Relaxed structures from a DFT study of the reaction B (adatom) + Si (top layer) → B (top layer) + Si (adatom) (an adatom's exchange into the top layer) on clean Si0.75Ge0.25(001)-2×1, strained to the lattice of Si (−1.0%)

They can include metastable forms and reference structures, such as a clean host or a free molecule. Learned potentials proposed many of the starting structures, and made any amorphous part.

A slab (BGe27H32Si85, net moment 1 μB), relaxed in r2SCAN+rVV10 with the first 64 atoms held:
145
Lattice="15.3748 0 0 0 15.3748 0 0 0 22.5" pbc="T T F"
H 1.922 0.796 6.033
H 5.766 0.796 6.033
H 9.609 0.796 6.033
H 13.453 0.758 6
H 1.922 3.047 6.033
H 5.766 3.047 6.033
H 9.609 3.047 6.033
H 13.453 3.085 6
H 1.922 4.64 6.033
H 5.766 4.64 6.033
H 9.609 4.602 6
H 13.453 4.602 6
H 1.922 6.891 6.033
H 5.766 6.891 6.033
H 9.609 6.929 6
H 13.453 6.929 6
H 1.922 8.446 6
H 5.766 8.483 6.033
H 9.609 8.483 6.033
H 13.453 8.483 6.033
H 5.766 10.735 6.033
H 9.609 10.735 6.033
H 13.453 10.735 6.033
H 1.922 10.773 6
H 1.922 12.327 6.033
H 5.766 12.327 6.033
H 9.609 12.327 6.033
H 13.453 12.327 6.033
H 1.922 14.579 6.033
H 5.766 14.579 6.033
H 9.609 14.579 6.033
H 13.453 14.579 6.033
Si 1.922 1.922 7.009
Si 5.766 1.922 7.009
Si 9.609 1.922 7.009
Ge 13.453 1.922 7.009
Si 1.922 5.766 7.009
Si 5.766 5.766 7.009
Ge 9.609 5.766 7.009
Ge 13.453 5.766 7.009
Ge 1.922 9.609 7.009
Si 5.766 9.609 7.009
Si 9.609 9.609 7.009
Si 13.453 9.609 7.009
Si 1.922 13.453 7.009
Si 5.766 13.453 7.009
Si 9.609 13.453 7.009
Si 13.453 13.453 7.009
Si 0 1.922 8.391
Ge 3.844 1.922 8.391
Si 7.687 1.922 8.391
Si 11.531 1.922 8.391
Ge 0 5.766 8.391
Si 3.844 5.766 8.391
Si 7.687 5.766 8.391
Si 11.531 5.766 8.391
Si 0 9.609 8.391
Si 3.844 9.609 8.391
Si 7.687 9.609 8.391
Si 11.531 9.609 8.391
Ge 0 13.453 8.391
Ge 3.844 13.453 8.391
Si 7.687 13.453 8.391
Si 11.531 13.453 8.391
Si 7.641 3.843 9.743
Si 3.874 11.499 9.744
Si 7.707 11.531 9.741
Si 11.583 11.526 9.73
Ge 3.847 0.002 9.834
Si 7.649 -0.001 9.761
Ge 11.565 0.008 9.781
Si 15.327 0.025 9.775
Si 11.582 3.836 9.754
Si 15.355 3.819 9.772
Si 3.884 3.866 9.772
Si 3.859 7.696 9.764
Ge 7.627 7.688 9.806
Ge 11.507 7.693 9.798
Si 15.351 7.713 9.764
Si 0.016 11.504 9.757
Si 1.934 3.843 11.043
Si 1.908 7.699 11.049
Si 1.955 11.516 11.042
Si 9.663 11.519 11.027
Si 9.586 -0.001 11.067
Ge 9.603 3.834 11.085
Si 1.856 15.372 11.103
Si 13.468 0.011 11.244
Si 13.468 3.819 11.205
Si 5.78 3.852 11.203
Si 9.56 7.725 11.166
Ge 5.785 11.519 11.186
Ge 13.493 11.521 11.217
Si 5.775 15.361 11.225
Si 5.708 7.709 11.253
Ge 13.463 7.709 11.256
Si 9.676 13.445 12.335
Si 1.896 1.937 12.395
Si 1.897 5.766 12.37
Si 1.924 9.614 12.399
Si 1.938 13.425 12.395
Si 9.575 1.866 12.459
Si 9.615 5.779 12.456
Si 9.593 9.674 12.463
Si 13.42 1.929 12.626
Si 5.727 13.454 12.586
Si 13.526 13.47 12.62
Ge 5.702 1.92 12.657
Ge 13.447 5.723 12.696
Ge 5.712 5.766 12.671
Ge 5.79 9.613 12.748
Si 13.456 9.623 12.7
Si 7.799 13.399 13.663
Si 11.431 2.034 13.914
Si 3.673 2.08 13.941
Si 3.667 5.657 13.941
Si 0.128 5.87 13.943
Si 0.101 9.511 13.933
Si 11.446 9.708 13.944
Si 3.764 13.315 13.912
Ge 11.533 13.291 13.946
Si 0.121 13.531 13.926
Ge 0.046 1.824 13.975
Si 11.409 5.643 13.989
Ge 7.771 5.936 14.02
Si 3.709 9.718 13.967
Ge 7.72 1.779 14.061
Si 7.849 9.7 14.057
Si 1.008 3.86 14.718
Si 2.814 7.698 14.676
Si 10.566 7.7 14.693
Si 0.986 11.52 14.695
Ge 2.864 15.361 14.721
Si 10.786 15.353 14.771
Ge 8.711 3.857 14.899
Si 8.576 11.667 15.224
Si 8.479 15.163 15.221
Si 3.228 3.864 15.439
Si 0.598 7.696 15.394
Si 8.373 7.813 15.433
Si 0.571 15.317 15.443
Si 11.037 3.812 15.46
Ge 3.274 11.54 15.549
Si 10.998 11.487 15.46
B 7.884 13.391 15.712

A slab (BGe27H32Si85, net moment 1 μB), relaxed in r2SCAN+rVV10 with the first 64 atoms held:
145
Lattice="15.3748 0 0 0 15.3748 0 0 0 22.5" pbc="T T F"
H 1.922 0.796 6.033
H 5.766 0.796 6.033
H 9.609 0.796 6.033
H 13.453 0.758 6
H 1.922 3.047 6.033
H 5.766 3.047 6.033
H 9.609 3.047 6.033
H 13.453 3.085 6
H 1.922 4.64 6.033
H 5.766 4.64 6.033
H 9.609 4.602 6
H 13.453 4.602 6
H 1.922 6.891 6.033
H 5.766 6.891 6.033
H 9.609 6.929 6
H 13.453 6.929 6
H 1.922 8.446 6
H 5.766 8.483 6.033
H 9.609 8.483 6.033
H 13.453 8.483 6.033
H 5.766 10.735 6.033
H 9.609 10.735 6.033
H 13.453 10.735 6.033
H 1.922 10.773 6
H 1.922 12.327 6.033
H 5.766 12.327 6.033
H 9.609 12.327 6.033
H 13.453 12.327 6.033
H 1.922 14.579 6.033
H 5.766 14.579 6.033
H 9.609 14.579 6.033
H 13.453 14.579 6.033
Si 1.922 1.922 7.009
Si 5.766 1.922 7.009
Si 9.609 1.922 7.009
Ge 13.453 1.922 7.009
Si 1.922 5.766 7.009
Si 5.766 5.766 7.009
Ge 9.609 5.766 7.009
Ge 13.453 5.766 7.009
Ge 1.922 9.609 7.009
Si 5.766 9.609 7.009
Si 9.609 9.609 7.009
Si 13.453 9.609 7.009
Si 1.922 13.453 7.009
Si 5.766 13.453 7.009
Si 9.609 13.453 7.009
Si 13.453 13.453 7.009
Si 0 1.922 8.391
Ge 3.844 1.922 8.391
Si 7.687 1.922 8.391
Si 11.531 1.922 8.391
Ge 0 5.766 8.391
Si 3.844 5.766 8.391
Si 7.687 5.766 8.391
Si 11.531 5.766 8.391
Si 0 9.609 8.391
Si 3.844 9.609 8.391
Si 7.687 9.609 8.391
Si 11.531 9.609 8.391
Ge 0 13.453 8.391
Ge 3.844 13.453 8.391
Si 7.687 13.453 8.391
Si 11.531 13.453 8.391
Si 11.56 3.846 9.733
Si 7.593 3.855 9.725
Si 11.536 11.532 9.745
Si 7.645 15.364 9.74
Ge 11.565 0.001 9.795
Si 15.36 0.02 9.764
Si 15.333 3.824 9.762
Si 3.839 3.868 9.77
Si 0.019 7.711 9.775
Si 3.902 7.69 9.751
Ge 7.692 7.68 9.809
Ge 11.577 7.684 9.792
Si 3.85 11.508 9.765
Si 7.677 11.536 9.758
Si 15.348 11.508 9.771
Ge 3.898 15.37 9.839
Ge 9.562 3.87 11.022
Si 1.97 7.695 11.047
Si 1.901 0.009 11.081
Si 1.888 3.84 11.056
Si 1.91 11.528 11.055
Si 9.616 11.546 11.07
Si 9.554 15.366 11.053
Si 13.44 3.833 11.177
Si 5.724 3.853 11.188
Si 5.764 7.683 11.225
Si 9.655 7.661 11.158
Ge 5.758 11.548 11.234
Ge 13.427 11.528 11.244
Si 13.506 15.372 11.223
Ge 13.52 7.701 11.289
Si 5.827 15.348 11.258
Si 9.458 1.916 12.325
Si 1.89 1.924 12.402
Si 1.922 5.768 12.379
Si 1.932 9.612 12.398
Si 9.646 9.626 12.414
Si 1.931 13.457 12.387
Si 9.596 13.479 12.412
Si 9.662 5.733 12.49
Ge 5.717 1.934 12.637
Si 13.454 1.929 12.555
Ge 13.469 5.697 12.73
Ge 5.758 5.759 12.662
Ge 5.789 9.577 12.706
Si 13.469 9.625 12.734
Si 5.794 13.467 12.693
Si 13.522 13.489 12.654
Si 11.354 1.969 13.596
Si 3.687 1.826 13.931
Si 3.712 5.87 13.937
Si 0.13 13.334 13.931
Si 7.824 13.367 13.941
Si 3.751 13.596 13.907
Ge 0.029 2.033 13.977
Ge 7.743 2.032 14.009
Si 0.16 5.649 13.962
Ge 7.809 5.627 14.041
Si 11.43 5.758 14.039
Si 3.725 9.459 13.955
Si 11.447 9.483 13.972
Si 0.128 9.729 13.952
Si 7.857 9.698 13.962
Ge 11.495 13.552 13.977
Si 2.832 3.851 14.673
Si 1.006 7.694 14.684
Si 8.74 7.682 14.709
Ge 2.883 11.537 14.738
Si 10.52 11.494 14.744
Si 0.981 15.359 14.695
Si 8.345 15.367 15.041
Si 10.722 0.179 15.13
Si 10.822 3.718 15.168
Si 3.219 7.666 15.415
Si 10.952 7.654 15.416
Si 0.583 11.538 15.438
Si 8.301 11.537 15.384
Ge 3.268 0.009 15.53
Si 0.635 3.873 15.467
B 11.296 1.941 15.705
Ge 8.313 3.782 15.682

A slab (BGe27H32Si85, net moment 1 μB), relaxed in r2SCAN+rVV10 with the first 64 atoms held:
145
Lattice="15.3748 0 0 0 15.3748 0 0 0 22.5" pbc="T T F"
H 1.922 0.796 6.033
H 5.766 0.796 6.033
H 9.609 0.796 6.033
H 13.453 0.758 6
H 1.922 3.047 6.033
H 5.766 3.047 6.033
H 9.609 3.047 6.033
H 13.453 3.085 6
H 1.922 4.64 6.033
H 5.766 4.64 6.033
H 9.609 4.602 6
H 13.453 4.602 6
H 1.922 6.891 6.033
H 5.766 6.891 6.033
H 9.609 6.929 6
H 13.453 6.929 6
H 1.922 8.446 6
H 5.766 8.483 6.033
H 9.609 8.483 6.033
H 13.453 8.483 6.033
H 5.766 10.735 6.033
H 9.609 10.735 6.033
H 13.453 10.735 6.033
H 1.922 10.773 6
H 1.922 12.327 6.033
H 5.766 12.327 6.033
H 9.609 12.327 6.033
H 13.453 12.327 6.033
H 1.922 14.579 6.033
H 5.766 14.579 6.033
H 9.609 14.579 6.033
H 13.453 14.579 6.033
Si 1.922 1.922 7.009
Si 5.766 1.922 7.009
Si 9.609 1.922 7.009
Ge 13.453 1.922 7.009
Si 1.922 5.766 7.009
Si 5.766 5.766 7.009
Ge 9.609 5.766 7.009
Ge 13.453 5.766 7.009
Ge 1.922 9.609 7.009
Si 5.766 9.609 7.009
Si 9.609 9.609 7.009
Si 13.453 9.609 7.009
Si 1.922 13.453 7.009
Si 5.766 13.453 7.009
Si 9.609 13.453 7.009
Si 13.453 13.453 7.009
Si 0 1.922 8.391
Ge 3.844 1.922 8.391
Si 7.687 1.922 8.391
Si 11.531 1.922 8.391
Ge 0 5.766 8.391
Si 3.844 5.766 8.391
Si 7.687 5.766 8.391
Si 11.531 5.766 8.391
Si 0 9.609 8.391
Si 3.844 9.609 8.391
Si 7.687 9.609 8.391
Si 11.531 9.609 8.391
Ge 0 13.453 8.391
Ge 3.844 13.453 8.391
Si 7.687 13.453 8.391
Si 11.531 13.453 8.391
Si 11.561 3.843 9.736
Si 7.596 3.85 9.734
Si 11.54 11.533 9.742
Si 7.655 15.366 9.742
Ge 11.582 0.002 9.787
Si 15.372 0.018 9.758
Si 15.33 3.823 9.766
Si 3.839 3.868 9.771
Si 0.013 7.711 9.776
Si 3.898 7.693 9.751
Ge 7.689 7.68 9.812
Ge 11.571 7.684 9.795
Si 3.847 11.511 9.768
Si 7.663 11.535 9.751
Si 15.341 11.51 9.773
Ge 3.9 15.369 9.837
Ge 9.569 3.882 11.034
Si 1.964 7.696 11.046
Si 9.605 11.522 11.041
Si 9.577 15.351 11.042
Si 1.907 0.008 11.081
Si 1.887 3.841 11.056
Si 1.905 11.529 11.055
Si 13.436 3.832 11.184
Si 5.721 3.86 11.193
Si 5.758 7.695 11.225
Si 9.651 7.66 11.167
Ge 5.755 11.559 11.241
Si 13.526 15.36 11.213
Ge 13.514 7.699 11.291
Ge 13.423 11.539 11.251
Si 5.83 15.348 11.251
Si 9.466 1.906 12.328
Si 1.89 1.925 12.399
Si 1.912 5.769 12.379
Si 1.926 9.612 12.395
Si 9.638 9.63 12.417
Si 9.619 13.445 12.382
Si 1.926 13.458 12.39
Si 13.463 1.911 12.545
Si 9.653 5.738 12.51
Ge 5.698 1.927 12.63
Ge 13.452 5.696 12.732
Ge 5.74 5.774 12.661
Ge 5.787 9.59 12.713
Si 13.462 9.63 12.728
Si 5.792 13.485 12.703
Si 13.489 13.498 12.668
Si 11.387 1.804 13.618
Si 3.677 1.83 13.938
Si 3.698 5.877 13.938
Si 0.12 9.729 13.947
Si 0.114 13.336 13.925
Si 7.835 13.372 13.943
Si 3.746 13.602 13.915
Ge 0.028 2.026 13.975
Ge 7.712 2.081 14.014
Si 0.147 5.648 13.959
Ge 7.784 5.681 14.039
Si 3.718 9.464 13.953
Si 11.44 9.537 13.969
Si 7.855 9.754 13.971
Ge 11.472 13.705 14.012
Si 11.426 5.708 14.066
Si 8.752 0.056 14.557
Si 2.821 3.858 14.675
Si 0.995 7.693 14.682
Si 8.721 7.732 14.71
Ge 2.874 11.541 14.738
Si 10.556 11.599 14.726
Si 0.974 15.353 14.697
B 10.749 0.172 14.766
Si 10.675 3.621 15.017
Si 3.207 7.672 15.416
Si 10.931 7.67 15.378
Si 0.575 11.541 15.431
Si 8.332 11.577 15.425
Ge 3.259 0.013 15.538
Si 0.62 3.871 15.465
Ge 8.266 3.828 15.684
Si 11.482 1.602 16.025
